Relaxed structures: CoAl(110) on VN(001) (rock salt structure)

The metal film is strained to fit the substrate, and the learned potential PET-MAD placed it. DFT then relaxed the substrate's upper half and the film's two nearest planes, with the rest of the film rigid.

The substrate's slab alone (36 N and 36 V atoms), relaxed in r2SCAN+rVV10:
72
Lattice="2.894 5.788 0 -11.576 2.894 0 0 0 25.5764" pbc="T T F"
N -11.565 2.893 5.5
N -8.671 2.893 5.5
N -5.777 2.893 5.5
N -2.883 2.893 5.5
N 0.011 2.893 5.5
N -8.671 5.787 5.5
N -5.777 5.787 5.5
N -2.883 5.787 5.5
N 0.011 5.787 5.5
V -4.327 1.445 5.735
V -1.433 1.445 5.735
V -10.115 4.339 5.735
V -7.221 4.339 5.735
V -4.327 4.339 5.735
V -1.433 4.339 5.735
V 1.461 4.339 5.735
V -7.221 7.233 5.735
V -4.327 7.233 5.735
V 0 0 7.63
N -4.341 1.447 7.63
N -1.447 1.447 7.63
V -8.682 2.894 7.63
V -5.788 2.894 7.63
V -2.894 2.894 7.63
V 0 2.894 7.63
N -10.129 4.341 7.63
N -7.235 4.341 7.63
N -4.341 4.341 7.63
N -1.447 4.341 7.63
N 1.447 4.341 7.63
V -8.682 5.788 7.63
V -5.788 5.788 7.63
V -2.894 5.788 7.63
V 0 5.788 7.63
N -7.235 7.235 7.63
N -4.341 7.235 7.63
N -11.537 2.929 9.699
N -8.682 2.857 9.697
N -5.774 2.918 9.715
N -2.884 2.882 9.699
N 0.012 2.886 9.728
N -8.683 5.824 9.694
N -5.788 5.752 9.717
N -2.872 5.829 9.695
N -0.026 5.755 9.702
V -1.469 1.397 9.812
V -4.3 1.471 9.801
V -7.3 4.319 9.805
V -1.507 4.331 9.796
V -10.039 4.351 9.829
V -4.275 4.375 9.823
V 1.47 4.396 9.812
V -7.233 7.221 9.787
V -4.337 7.226 9.79
V -5.78 2.888 11.623
V -2.956 2.921 11.63
V 0.053 2.885 11.632
V -8.673 2.984 11.628
V -5.713 5.744 11.633
V -2.943 5.747 11.625
V -8.749 5.776 11.624
V 0.065 5.791 11.625
V 2.825 5.775 11.622
N -1.436 4.336 11.831
N -7.229 7.227 11.787
N -4.351 1.414 11.853
N -1.455 1.487 11.883
N -10.155 4.308 11.916
N -4.343 4.315 11.948
N 1.445 4.337 11.923
N -7.228 4.377 11.88
N -4.352 7.253 11.863

The substrate's slab alone (36 N and 36 V atoms), relaxed in r2SCAN+rVV10:
72
Lattice="2.894 5.788 0 -11.576 2.894 0 0 0 25.5764" pbc="T T F"
N -11.565 2.893 5.5
N -8.671 2.893 5.5
N -5.777 2.893 5.5
N -2.883 2.893 5.5
N 0.011 2.893 5.5
N -8.671 5.787 5.5
N -5.777 5.787 5.5
N -2.883 5.787 5.5
N 0.011 5.787 5.5
V -4.327 1.445 5.735
V -1.433 1.445 5.735
V -10.115 4.339 5.735
V -7.221 4.339 5.735
V -4.327 4.339 5.735
V -1.433 4.339 5.735
V 1.461 4.339 5.735
V -7.221 7.233 5.735
V -4.327 7.233 5.735
V 0 0 7.63
N -4.341 1.447 7.63
N -1.447 1.447 7.63
V -8.682 2.894 7.63
V -5.788 2.894 7.63
V -2.894 2.894 7.63
V 0 2.894 7.63
N -10.129 4.341 7.63
N -7.235 4.341 7.63
N -4.341 4.341 7.63
N -1.447 4.341 7.63
N 1.447 4.341 7.63
V -8.682 5.788 7.63
V -5.788 5.788 7.63
V -2.894 5.788 7.63
V 0 5.788 7.63
N -7.235 7.235 7.63
N -4.341 7.235 7.63
N -11.555 2.896 9.703
N -8.661 2.896 9.703
N -5.767 2.896 9.703
N -2.873 2.896 9.703
N 0.021 2.896 9.703
N -8.661 5.79 9.703
N -5.767 5.79 9.703
N -2.873 5.79 9.703
N 0.021 5.79 9.703
V -4.315 1.449 9.8
V -1.421 1.449 9.8
V -10.103 4.343 9.8
V -7.209 4.343 9.8
V -4.315 4.343 9.8
V -1.421 4.343 9.8
V 1.473 4.343 9.8
V -7.209 7.237 9.8
V -4.315 7.237 9.8
V -8.693 2.891 11.623
V -5.799 2.892 11.623
V -2.905 2.891 11.623
V -0.011 2.892 11.623
V -8.693 5.785 11.623
V -5.799 5.785 11.623
V -2.905 5.785 11.623
V -0.011 5.785 11.623
V 2.883 5.785 11.623
N -4.343 1.445 11.871
N -1.449 1.445 11.871
N -10.131 4.339 11.871
N -7.237 4.339 11.871
N -4.343 4.339 11.871
N -1.449 4.339 11.871
N 1.445 4.339 11.871
N -7.237 7.233 11.871
N -4.343 7.233 11.871

The strained film alone (28 Al and 28 Co atoms), relaxed in r2SCAN+rVV10:
56
Lattice="2.894 5.788 0 -11.576 2.894 0 0 0 25.5764" pbc="T T F"
Al -1.369 1.842 13.932
Al -8.397 2.669 13.932
Al 1.111 3.082 13.932
Al -5.917 3.909 13.932
Al -3.436 5.149 13.932
Al -0.956 6.39 13.932
Al -7.984 7.216 13.932
Co -6.122 1.633 14.145
Co -3.642 2.874 14.145
Co -10.67 3.701 14.145
Co -1.161 4.114 14.145
Co -8.189 4.941 14.145
Co 1.319 5.354 14.145
Co -5.709 6.181 14.145
Al -0.335 0.184 16.053
Co -2.609 1.218 16.083
Al -4.883 2.251 16.053
Co -0.128 2.458 16.083
Co -7.156 3.285 16.083
Al -2.403 3.491 16.053
Al -9.431 4.318 16.053
Co -4.676 4.525 16.083
Al 0.078 4.732 16.053
Al -6.95 5.559 16.053
Co -2.195 5.766 16.083
Co -9.223 6.593 16.083
Al -4.47 6.799 16.053
Co -6.743 7.833 16.083
Co -6.123 1.631 18.061
Al -1.369 1.838 18.061
Al -8.397 2.665 18.061
Co -3.643 2.871 18.061
Al 1.112 3.078 18.061
Co -10.671 3.698 18.061
Al -5.916 3.905 18.061
Co -1.162 4.111 18.061
Co -8.19 4.938 18.061
Al -3.436 5.145 18.061
Co 1.319 5.352 18.061
Co -5.71 6.179 18.061
Al -0.955 6.385 18.061
Al -7.984 7.212 18.061
Al -0.335 0.184 20.053
Co -2.609 1.217 20.053
Al -4.883 2.251 20.053
Co -0.128 2.458 20.053
Co -7.157 3.285 20.053
Al -2.402 3.491 20.053
Al -9.431 4.318 20.053
Co -4.676 4.525 20.053
Al 0.078 4.732 20.053
Al -6.95 5.559 20.053
Co -2.196 5.765 20.053
Co -9.224 6.592 20.053
Al -4.47 6.799 20.053
Co -6.743 7.832 20.053
